Relaxed surfaces of Ca3Nb4O12Cl2 (C2/c)

Miller indices refer to the conventional cell with roughly a = 39.8 Å, b = 5.8 Å, c = 5.2 Å, beta = 90.3°. A slab's termination, or an adsorbate's site, needn't be the most stable one. Unless it was free, the lattice is the bulk crystal's, which may come from another functional.

A (100) slab (6 Ca, 4 Cl, 8 Nb and 24 O atoms), relaxed in r2SCAN:
42
Lattice="5.2031 0 0 0 5.6537 0 0 0 32.6095" pbc="T T F"
Cl 1.246 1.409 7.443
Cl 3.848 4.245 7.443
Ca 3.894 1.489 8.714
Ca 1.292 4.165 8.714
O 2.211 2.362 10.142
O 4.813 3.292 10.142
O 0.102 0.369 10.223
O 2.704 5.285 10.223
Nb 1.602 1.089 11.234
Nb 4.203 4.565 11.234
O 3.27 0.777 12.411
O 0.668 4.877 12.411
O 0.681 2.041 12.643
O 3.283 3.612 12.643
Nb 4.192 1.753 13.808
Nb 1.591 3.901 13.808
O 2.703 2.45 14.813
O 0.102 3.203 14.813
O 4.739 0.51 14.959
O 2.137 5.144 14.959
Ca 1.301 1.297 16.305
Ca 3.902 4.356 16.305
O 3.066 0.51 17.65
O 0.464 5.144 17.65
O 5.101 2.45 17.796
O 2.5 3.203 17.796
Nb 3.612 1.753 18.801
Nb 1.011 3.901 18.801
O 1.92 2.041 19.967
O 4.522 3.612 19.967
O 4.535 0.777 20.198
O 1.933 4.877 20.198
Nb 1 1.089 21.376
Nb 3.601 4.565 21.376
O 2.5 0.369 22.386
O 5.101 5.285 22.386
O 0.39 2.362 22.467
O 2.992 3.292 22.467
Ca 3.911 1.489 23.896
Ca 1.309 4.165 23.896
Cl 1.355 1.409 25.167
Cl 3.957 4.245 25.167
